Relaxed structures from a DFT study of Mo on Ag's site at the intrinsic stacking fault on (111) in Ag (Fm-3m)

They can include metastable forms and reference structures, such as a clean host or a free molecule. Learned potentials proposed many of the starting structures, and made any amorphous part.

A guest at one site (Ag131Mo, net moment 3.5 μB), relaxed in r2SCAN:
132
Lattice="8.7081 -5.0276 0 0 10.0552 0 0 0 26.0866" pbc="T T T"
Ag 5.805 -3.352 2.361
Ag 1.451 -0.838 2.362
Ag 4.352 -0.837 2.36
Ag 7.257 -0.838 2.361
Ag 0 1.676 2.362
Ag 2.903 1.676 2.362
Ag 5.805 1.675 2.361
Ag 1.451 4.188 2.36
Ag 4.354 4.19 2.361
Ag 7.258 4.191 2.36
Ag 0 6.704 2.361
Ag 2.903 6.704 2.361
Ag 7.256 -4.189 4.73
Ag 2.903 -1.677 4.73
Ag 5.803 -1.674 4.727
Ag 1.451 0.838 4.728
Ag 4.355 0.838 4.73
Ag 7.257 0.838 4.732
Ag -0.001 3.353 4.73
Ag 2.904 3.353 4.73
Ag 5.808 3.353 4.727
Ag 1.451 5.863 4.727
Ag 4.354 5.866 4.732
Ag 0 8.378 4.73
Ag 4.351 -2.512 7.102
Ag 7.253 -2.511 7.095
Ag 2.904 -0.001 7.094
Ag 5.803 0.002 7.102
Ag 1.451 2.515 7.094
Ag 4.358 2.516 7.095
Ag 7.26 2.515 7.102
Ag 0 5.024 7.102
Ag 2.903 5.024 7.102
Ag 5.808 5.029 7.102
Ag 8.707 5.027 7.094
Ag 1.451 7.537 7.095
Ag 5.8 -3.346 9.469
Ag 8.703 -3.349 9.459
Ag 4.348 -0.834 9.474
Ag 7.249 -0.836 9.469
Ag 2.907 1.679 9.459
Ag 5.811 1.681 9.469
Ag 1.451 4.183 9.474
Ag 4.361 4.192 9.469
Ag 7.263 4.193 9.474
Ag 0.002 6.696 9.469
Ag 2.901 6.696 9.469
Ag 1.451 9.212 9.459
Ag 7.249 -4.182 11.847
Ag 5.797 -1.671 11.847
Ag 8.697 -1.673 11.847
Mo 1.451 0.838 11.843
Ag 4.362 0.846 11.847
Ag 7.257 0.838 11.847
Ag 2.914 3.355 11.847
Ag 5.814 3.357 11.847
Ag 1.451 5.856 11.847
Ag 4.354 5.866 11.847
Ag 0.003 8.368 11.847
Ag 2.9 8.368 11.847
Ag 8.705 -3.35 14.237
Ag 5.801 -3.348 14.23
Ag 4.349 -0.835 14.225
Ag 7.251 -0.836 14.23
Ag 2.906 1.677 14.237
Ag 5.81 1.68 14.23
Ag 1.451 4.184 14.225
Ag 4.36 4.192 14.23
Ag 7.262 4.193 14.225
Ag 0.001 6.697 14.23
Ag 2.902 6.697 14.23
Ag 1.451 9.214 14.237
Ag 7.253 -4.188 16.607
Ag 5.802 -1.674 16.598
Ag 8.705 -1.674 16.607
Ag 1.451 0.838 16.605
Ag 4.357 0.839 16.607
Ag 7.257 0.838 16.601
Ag 2.906 3.354 16.607
Ag 5.808 3.353 16.598
Ag 1.451 5.862 16.598
Ag 4.354 5.866 16.601
Ag -0.001 8.376 16.607
Ag 2.903 8.376 16.607
Ag 4.357 -2.515 18.973
Ag 7.256 -2.513 18.973
Ag 0 0 18.971
Ag 2.903 0 18.971
Ag 5.808 -0.002 18.973
Ag 1.451 2.514 18.971
Ag 4.355 2.514 18.973
Ag 7.254 2.513 18.973
Ag 0.001 5.031 18.973
Ag 2.902 5.031 18.973
Ag 5.803 5.025 18.973
Ag 1.451 7.54 18.973
Ag 1.451 -0.838 21.34
Ag 4.353 -0.838 21.339
Ag 7.258 -0.838 21.342
Ag 0 1.676 21.34
Ag 2.903 1.676 21.34
Ag 5.805 1.674 21.342
Ag 8.707 1.677 21.342
Ag 1.451 4.189 21.339
Ag 4.352 4.19 21.342
Ag 7.257 4.19 21.339
Ag 2.904 6.705 21.342
Ag 5.806 6.702 21.342
Ag 7.257 -4.19 23.711
Ag 2.903 -1.675 23.711
Ag 5.805 -1.676 23.708
Ag 1.451 0.838 23.708
Ag 4.353 0.838 23.711
Ag 7.257 0.838 23.712
Ag 0.001 3.351 23.711
Ag 2.902 3.351 23.711
Ag 5.805 3.352 23.708
Ag 1.451 5.866 23.708
Ag 4.354 5.866 23.712
Ag 0 8.38 23.711
Ag 4.354 -2.513 26.079
Ag 7.257 -2.514 26.079
Ag 0.001 0.001 26.078
Ag 2.902 0.001 26.078
Ag 5.805 -0.001 26.079
Ag 1.451 2.512 26.078
Ag 4.354 2.514 26.079
Ag 7.256 2.514 26.079
Ag 0.001 5.028 26.079
Ag 2.902 5.028 26.079
Ag 5.806 5.027 26.079
Ag 1.451 7.542 26.079

A guest at one site (Ag131Mo, net moment 3.4 μB), relaxed in r2SCAN:
132
Lattice="8.7081 -5.0276 0 0 10.0552 0 0 0 26.0866" pbc="T T T"
Ag 5.805 -3.352 2.361
Ag 1.451 -0.839 2.361
Ag 4.354 -0.839 2.361
Ag 7.254 -0.837 2.357
Ag -0.001 1.676 2.361
Ag 2.903 1.676 2.36
Ag 5.806 1.676 2.361
Ag 1.451 4.19 2.361
Ag 4.355 4.19 2.361
Ag 7.259 4.191 2.357
Ag 0 6.703 2.361
Ag 2.903 6.701 2.357
Ag 7.259 -4.188 4.73
Ag 5.803 -1.675 4.73
Ag 8.704 -1.674 4.726
Ag 1.451 0.837 4.727
Ag 4.355 0.837 4.727
Ag 7.255 0.839 4.73
Ag 2.903 3.353 4.727
Ag 5.809 3.354 4.726
Ag 1.451 5.863 4.73
Ag 4.354 5.863 4.73
Ag 0.002 8.38 4.73
Ag 2.903 8.375 4.726
Ag 7.253 -2.511 7.099
Ag 0.001 0.001 7.1
Ag 2.903 -0.006 7.093
Ag 5.804 0.001 7.1
Ag 8.704 0.002 7.099
Ag 1.446 2.517 7.093
Ag 4.359 2.517 7.093
Ag 7.261 2.516 7.099
Ag 2.903 5.026 7.1
Ag 5.81 5.03 7.099
Ag 1.451 7.537 7.099
Ag 4.354 7.537 7.099
Ag 5.805 -3.352 9.473
Ag 8.702 -3.351 9.473
Ag 4.357 -0.844 9.473
Ag 7.256 -0.838 9.473
Mo 2.903 1.676 9.47
Ag 5.812 1.676 9.473
Ag 1.448 4.195 9.473
Ag 4.358 4.195 9.473
Ag 7.257 4.19 9.473
Ag 0 6.703 9.473
Ag 2.903 6.703 9.473
Ag 1.448 9.211 9.473
Ag 2.903 -1.675 11.851
Ag 5.808 -1.678 11.85
Ag 1.448 0.836 11.855
Ag 4.358 0.836 11.855
Ag 7.26 0.837 11.85
Ag 8.705 3.35 11.85
Ag 0 3.351 11.851
Ag 2.903 3.356 11.855
Ag 5.805 3.351 11.851
Ag 1.451 5.869 11.85
Ag 4.354 5.869 11.85
Ag 7.254 5.864 11.85
Ag 5.805 -3.352 14.227
Ag 8.705 -3.352 14.233
Ag 4.355 -0.84 14.233
Ag 7.256 -0.838 14.225
Ag 2.903 1.676 14.227
Ag 5.808 1.676 14.233
Ag 1.45 4.192 14.233
Ag 4.355 4.192 14.233
Ag 7.257 4.19 14.225
Ag 0 6.703 14.227
Ag 2.903 6.703 14.225
Ag 1.45 9.215 14.233
Ag 5.808 -1.677 16.603
Ag 8.706 -1.675 16.602
Ag 1.452 0.838 16.6
Ag 4.353 0.838 16.6
Ag 7.259 0.836 16.603
Ag 2.903 3.351 16.6
Ag 5.807 3.353 16.602
Ag 8.706 3.351 16.603
Ag 1.452 5.868 16.603
Ag 4.354 5.868 16.603
Ag 7.255 5.864 16.603
Ag 2.903 8.377 16.602
Ag 4.355 -2.512 18.973
Ag 7.258 -2.515 18.973
Ag 0.001 0 18.969
Ag 2.903 0 18.969
Ag 5.805 0 18.969
Ag 1.451 2.514 18.969
Ag 4.354 2.514 18.969
Ag 7.256 2.512 18.973
Ag 0.002 5.028 18.973
Ag 2.903 5.027 18.969
Ag 5.804 5.028 18.973
Ag 1.451 7.543 18.973
Ag 5.805 -3.352 21.342
Ag 1.451 -0.837 21.341
Ag 4.354 -0.837 21.341
Ag 7.257 -0.838 21.338
Ag 0.001 1.675 21.341
Ag 2.903 1.676 21.337
Ag 5.804 1.675 21.341
Ag 1.452 4.189 21.341
Ag 4.353 4.189 21.341
Ag 7.257 4.19 21.338
Ag 0 6.703 21.342
Ag 2.903 6.703 21.338
Ag 7.257 -4.191 23.709
Ag 2.903 -1.676 23.708
Ag 5.806 -1.675 23.709
Ag 1.453 0.839 23.708
Ag 4.352 0.839 23.708
Ag 7.256 0.837 23.709
Ag 2.903 3.35 23.708
Ag 0 3.352 23.708
Ag 5.805 3.352 23.708
Ag 1.452 5.866 23.709
Ag 4.353 5.866 23.709
Ag -0.001 8.38 23.709
Ag 4.354 -2.513 26.077
Ag 7.257 -2.514 26.077
Ag 0.002 0.001 26.077
Ag 2.903 0 26.079
Ag 5.803 0.001 26.077
Ag 1.451 2.514 26.079
Ag 4.354 2.514 26.079
Ag 7.256 2.513 26.077
Ag 0.001 5.028 26.077
Ag 2.903 5.025 26.077
Ag 5.805 5.028 26.077
Ag 1.451 7.542 26.077

A guest at one site (Ag131Mo, net moment 3.4 μB), relaxed in r2SCAN:
132
Lattice="8.7081 -5.0276 0 0 10.0552 0 0 0 26.0866" pbc="T T T"
Ag 5.802 -3.35 2.356
Ag 1.452 -0.838 2.357
Ag 4.352 -0.837 2.36
Ag 7.256 -0.84 2.36
Ag 0 1.677 2.357
Ag 2.906 1.678 2.356
Ag 5.807 1.677 2.36
Ag 1.452 4.188 2.36
Ag 4.356 4.191 2.36
Ag 7.256 4.189 2.357
Ag 0 6.699 2.356
Ag 2.901 6.704 2.36
Ag 7.252 -4.187 4.724
Ag 2.902 -1.675 4.73
Ag 5.801 -1.673 4.729
Ag 1.456 0.841 4.724
Ag 4.358 0.84 4.729
Ag 7.257 0.833 4.729
Ag 0 3.35 4.73
Ag 2.907 3.354 4.729
Ag 5.806 3.352 4.73
Ag 1.451 5.861 4.729
Ag 4.35 5.868 4.729
Ag 0 8.374 4.724
Ag 4.354 -2.514 7.103
Ag 7.254 -2.508 7.103
Mo 0 0 7.102
Ag 2.909 0 7.103
Ag 5.805 0 7.103
Ag 1.455 2.519 7.103
Ag 4.354 2.514 7.103
Ag 7.254 2.508 7.103
Ag 0 5.028 7.103
Ag 2.903 5.028 7.103
Ag 5.799 5.028 7.103
Ag 1.455 7.536 7.103
Ag 5.807 -3.352 9.475
Ag 1.456 -0.841 9.481
Ag 4.358 -0.84 9.476
Ag 7.257 -0.833 9.476
Ag 0 1.681 9.481
Ag 2.902 1.675 9.475
Ag 5.801 1.673 9.476
Ag 1.452 4.194 9.476
Ag 4.35 4.187 9.476
Ag 7.252 4.187 9.481
Ag 0 6.705 9.475
Ag 2.907 6.701 9.476
Ag 5.808 -1.677 11.849
Ag 4.352 0.837 11.849
Ag 7.256 0.84 11.849
Ag 2.901 3.351 11.849
Ag 1.452 5.868 11.849
Ag 4.356 5.864 11.849
Ag 7.256 -4.19 11.852
Ag 2.906 -1.678 11.853
Ag 1.452 0.838 11.852
Ag 5.802 3.35 11.853
Ag 0 3.355 11.853
Ag 0 8.379 11.852
Ag 5.803 -3.351 14.228
Ag 1.451 -0.838 14.227
Ag 4.356 -0.838 14.228
Ag 7.256 -0.836 14.228
Ag 0 1.676 14.227
Ag 2.905 1.677 14.228
Ag 5.804 1.674 14.228
Ag 1.452 4.192 14.228
Ag 4.352 4.189 14.228
Ag 7.257 4.19 14.227
Ag 0 6.701 14.228
Ag 2.904 6.702 14.228
Ag 7.256 -4.19 16.599
Ag 2.902 -1.676 16.599
Ag 5.807 -1.676 16.603
Ag 1.452 0.838 16.599
Ag 4.353 0.836 16.603
Ag 7.256 0.839 16.603
Ag 0 3.351 16.599
Ag 2.901 3.352 16.603
Ag 5.806 3.352 16.599
Ag 1.452 5.867 16.603
Ag 4.355 5.864 16.603
Ag 0 8.379 16.599
Ag 4.354 -2.514 18.968
Ag 7.258 -2.514 18.97
Ag 0 0 18.967
Ag 2.902 -0.001 18.97
Ag 5.805 0 18.972
Ag 1.45 2.513 18.97
Ag 4.354 2.514 18.968
Ag 7.257 2.515 18.97
Ag 0 5.028 18.968
Ag 2.903 5.028 18.972
Ag 5.806 5.027 18.97
Ag 1.451 7.543 18.97
Ag 5.806 -3.352 21.338
Ag 1.45 -0.837 21.338
Ag 4.354 -0.839 21.339
Ag 7.258 -0.838 21.339
Ag 0 1.674 21.338
Ag 2.902 1.676 21.338
Ag 5.805 1.677 21.339
Ag 1.45 4.19 21.339
Ag 4.355 4.189 21.339
Ag 7.258 4.191 21.338
Ag 0 6.704 21.338
Ag 2.903 6.704 21.339
Ag 7.257 -4.19 23.709
Ag 2.901 -1.675 23.707
Ag 5.806 -1.676 23.707
Ag 1.451 0.838 23.709
Ag 4.354 0.837 23.707
Ag 7.256 0.839 23.707
Ag 0 3.35 23.707
Ag 2.902 3.352 23.707
Ag 5.807 3.353 23.707
Ag 1.452 5.866 23.707
Ag 4.355 5.865 23.707
Ag 0 8.379 23.709
Ag 4.352 -2.512 26.073
Ag 7.256 -2.513 26.078
Ag 0 0 26.077
Ag 2.903 0 26.078
Ag 5.805 0 26.077
Ag 1.452 2.514 26.078
Ag 4.356 2.515 26.073
Ag 7.257 2.513 26.078
Ag 0 5.025 26.073
Ag 2.903 5.028 26.077
Ag 5.805 5.028 26.078
Ag 1.451 7.541 26.078

A guest at one site (Ag131Mo, net moment 3.4 μB), relaxed in r2SCAN:
132
Lattice="8.7081 -5.0276 0 0 10.0552 0 0 0 26.0866" pbc="T T T"
Ag 5.805 -3.352 2.363
Ag 8.702 -3.352 2.363
Ag 4.357 -0.843 2.363
Ag 7.257 -0.838 2.363
Mo 2.903 1.676 2.363
Ag 5.812 1.676 2.363
Ag 1.448 4.195 2.363
Ag 4.357 4.195 2.363
Ag 7.257 4.19 2.363
Ag 0 6.703 2.363
Ag 2.903 6.704 2.363
Ag 1.448 9.212 2.363
Ag 2.903 -1.675 4.735
Ag 5.809 -1.678 4.736
Ag 1.447 0.835 4.741
Ag 4.359 0.835 4.741
Ag 7.261 0.836 4.736
Ag 8.704 3.349 4.736
Ag 0.001 3.351 4.735
Ag 2.903 3.357 4.741
Ag 5.804 3.351 4.735
Ag 1.451 5.87 4.736
Ag 4.354 5.87 4.736
Ag 7.253 5.863 4.736
Ag 4.354 -2.512 7.105
Ag 7.258 -2.515 7.105
Ag 2.903 -0.001 7.108
Ag 5.809 -0.002 7.109
Ag 1.451 2.514 7.108
Ag 4.355 2.514 7.108
Ag 7.255 2.512 7.105
Ag 0.002 5.027 7.105
Ag 2.903 5.032 7.109
Ag 5.803 5.027 7.105
Ag 8.705 5.026 7.109
Ag 1.451 7.544 7.105
Ag 5.805 -3.352 9.475
Ag 1.451 -0.838 9.474
Ag 4.355 -0.838 9.474
Ag 7.259 -0.839 9.478
Ag -0.001 1.675 9.474
Ag 2.903 1.676 9.475
Ag 5.806 1.675 9.474
Ag 1.451 4.191 9.474
Ag 4.354 4.191 9.474
Ag 7.254 4.188 9.478
Ag 0 6.703 9.475
Ag 2.903 6.706 9.478
Ag 7.257 -4.189 11.848
Ag 2.903 -1.674 11.849
Ag 5.805 -1.676 11.848
Ag 1.451 0.838 11.847
Ag 4.354 0.838 11.847
Ag 7.256 0.839 11.848
Ag 0.002 3.351 11.849
Ag 2.903 3.352 11.847
Ag 5.803 3.351 11.849
Ag 1.451 5.865 11.848
Ag 4.354 5.865 11.848
Ag 0.001 8.379 11.848
Ag 5.805 -3.352 14.228
Ag 1.451 -0.837 14.227
Ag 4.354 -0.837 14.227
Ag 7.257 -0.838 14.224
Ag 0.001 1.675 14.227
Ag 2.903 1.676 14.223
Ag 5.805 1.675 14.227
Ag 1.452 4.189 14.227
Ag 4.353 4.189 14.227
Ag 7.256 4.19 14.224
Ag 0 6.703 14.228
Ag 2.903 6.704 14.224
Ag 7.257 -4.191 16.599
Ag 2.903 -1.675 16.598
Ag 5.806 -1.675 16.599
Ag 1.453 0.839 16.599
Ag 4.352 0.839 16.599
Ag 7.256 0.837 16.599
Ag 2.903 3.35 16.599
Ag 0 3.351 16.598
Ag 5.805 3.351 16.598
Ag 1.453 5.866 16.599
Ag 4.353 5.866 16.599
Ag -0.001 8.38 16.599
Ag 4.354 -2.513 18.967
Ag 7.257 -2.515 18.967
Ag 0.002 0.001 18.967
Ag 2.903 0 18.969
Ag 5.804 0.001 18.967
Ag 1.451 2.514 18.969
Ag 4.354 2.514 18.969
Ag 7.256 2.513 18.967
Ag 0.001 5.028 18.967
Ag 2.903 5.025 18.967
Ag 5.805 5.028 18.967
Ag 1.451 7.542 18.967
Ag 5.805 -3.352 21.337
Ag 1.451 -0.839 21.338
Ag 4.354 -0.839 21.338
Ag 7.254 -0.837 21.333
Ag -0.001 1.676 21.338
Ag 2.903 1.676 21.338
Ag 5.806 1.676 21.338
Ag 1.451 4.19 21.338
Ag 4.355 4.19 21.338
Ag 7.259 4.191 21.333
Ag 0 6.703 21.337
Ag 2.903 6.701 21.333
Ag 7.258 -4.188 23.707
Ag 5.803 -1.675 23.707
Ag 8.705 -1.674 23.703
Ag 1.451 0.838 23.704
Ag 4.355 0.838 23.704
Ag 7.255 0.839 23.707
Ag 2.903 3.353 23.704
Ag 5.809 3.354 23.703
Ag 1.451 5.863 23.707
Ag 4.354 5.863 23.707
Ag 0.002 8.38 23.707
Ag 2.903 8.375 23.703
Ag 7.253 -2.512 26.076
Ag 0.001 0.001 26.077
Ag 2.903 -0.005 26.071
Ag 5.804 0.001 26.077
Ag 8.704 0.002 26.076
Ag 1.447 2.516 26.071
Ag 4.359 2.516 26.071
Ag 7.261 2.516 26.076
Ag 2.903 5.026 26.077
Ag 5.809 5.03 26.076
Ag 1.451 7.537 26.076
Ag 4.354 7.537 26.076

A guest at one site (Ag131Mo, net moment 3.4 μB), relaxed in r2SCAN:
132
Lattice="8.7081 -5.0276 0 0 10.0552 0 0 0 26.0866" pbc="T T T"
Ag 5.806 -3.352 2.365
Ag 1.456 -0.841 2.371
Ag 4.358 -0.84 2.366
Ag 7.257 -0.834 2.366
Ag 0 1.681 2.371
Ag 2.902 1.675 2.365
Ag 5.802 1.674 2.366
Ag 1.452 4.194 2.366
Ag 4.35 4.188 2.366
Ag 7.252 4.187 2.371
Ag 0 6.705 2.365
Ag 2.906 6.701 2.366
Ag 7.256 -4.189 4.737
Ag 2.906 -1.678 4.738
Ag 5.807 -1.677 4.735
Ag 1.452 0.838 4.737
Ag 4.352 0.837 4.735
Ag 7.256 0.84 4.735
Ag 5.802 3.35 4.738
Ag 0 3.356 4.738
Ag 2.901 3.351 4.735
Ag 1.452 5.868 4.735
Ag 4.356 5.864 4.735
Ag 0 8.378 4.737
Ag 4.356 -2.515 7.108
Ag 7.257 -2.513 7.104
Ag 0 0 7.104
Ag 2.903 0 7.104
Ag 5.805 0 7.105
Ag 1.452 2.515 7.104
Ag 4.352 2.513 7.108
Ag 7.256 2.513 7.104
Ag 0 5.03 7.108
Ag 2.903 5.028 7.105
Ag 5.805 5.027 7.104
Ag 1.452 7.541 7.104
Ag 5.807 -3.353 9.475
Ag 1.451 -0.838 9.472
Ag 4.354 -0.837 9.474
Ag 7.256 -0.839 9.474
Ag 0 1.676 9.472
Ag 2.901 1.675 9.475
Ag 5.806 1.676 9.474
Ag 1.452 4.189 9.474
Ag 4.354 4.19 9.474
Ag 7.257 4.19 9.472
Ag 0 6.706 9.475
Ag 2.902 6.704 9.474
Ag 7.258 -4.19 11.848
Ag 2.902 -1.676 11.847
Ag 5.805 -1.677 11.847
Ag 1.45 0.837 11.848
Ag 4.354 0.839 11.847
Ag 7.258 0.838 11.847
Ag 0 3.351 11.847
Ag 2.903 3.351 11.847
Ag 5.806 3.352 11.847
Ag 1.451 5.866 11.847
Ag 4.354 5.866 11.847
Ag 0 8.381 11.848
Ag 5.806 -3.352 14.225
Ag 1.45 -0.837 14.224
Ag 4.354 -0.839 14.225
Ag 7.258 -0.838 14.225
Ag 0 1.674 14.224
Ag 2.902 1.676 14.225
Ag 5.805 1.677 14.225
Ag 1.451 4.19 14.225
Ag 4.354 4.189 14.225
Ag 7.258 4.19 14.224
Ag 0 6.704 14.225
Ag 2.903 6.704 14.225
Ag 7.257 -4.19 16.6
Ag 2.901 -1.675 16.597
Ag 5.806 -1.676 16.598
Ag 1.451 0.838 16.6
Ag 4.354 0.837 16.598
Ag 7.256 0.839 16.598
Ag 0 3.35 16.597
Ag 2.902 3.352 16.598
Ag 5.807 3.353 16.597
Ag 1.452 5.866 16.598
Ag 4.354 5.865 16.598
Ag 0 8.379 16.6
Ag 4.352 -2.513 18.964
Ag 7.256 -2.513 18.968
Ag 0 0 18.968
Ag 2.903 0 18.968
Ag 5.805 0 18.967
Ag 1.452 2.514 18.968
Ag 4.356 2.515 18.964
Ag 7.257 2.513 18.968
Ag 0 5.025 18.964
Ag 2.903 5.028 18.967
Ag 5.805 5.028 18.968
Ag 1.452 7.541 18.968
Ag 5.802 -3.35 21.334
Ag 1.452 -0.838 21.335
Ag 4.352 -0.837 21.337
Ag 7.256 -0.84 21.337
Ag 0 1.677 21.335
Ag 2.906 1.678 21.334
Ag 5.807 1.677 21.337
Ag 1.452 4.188 21.337
Ag 4.356 4.191 21.337
Ag 7.256 4.189 21.335
Ag 0 6.7 21.334
Ag 2.901 6.704 21.337
Ag 7.252 -4.187 23.701
Ag 2.902 -1.675 23.707
Ag 5.802 -1.674 23.706
Ag 1.456 0.841 23.701
Ag 4.358 0.84 23.706
Ag 7.257 0.834 23.706
Ag 0 3.351 23.707
Ag 2.906 3.354 23.706
Ag 5.806 3.352 23.707
Ag 1.452 5.861 23.706
Ag 4.35 5.868 23.706
Ag 0 8.374 23.701
Ag 4.354 -2.514 26.079
Ag 7.254 -2.508 26.079
Mo 0 0 26.079
Ag 2.909 0 26.079
Ag 5.805 0 26.079
Ag 1.455 2.519 26.079
Ag 4.354 2.514 26.079
Ag 7.254 2.508 26.079
Ag 0 5.028 26.079
Ag 2.903 5.028 26.079
Ag 5.799 5.028 26.079
Ag 1.455 7.536 26.079
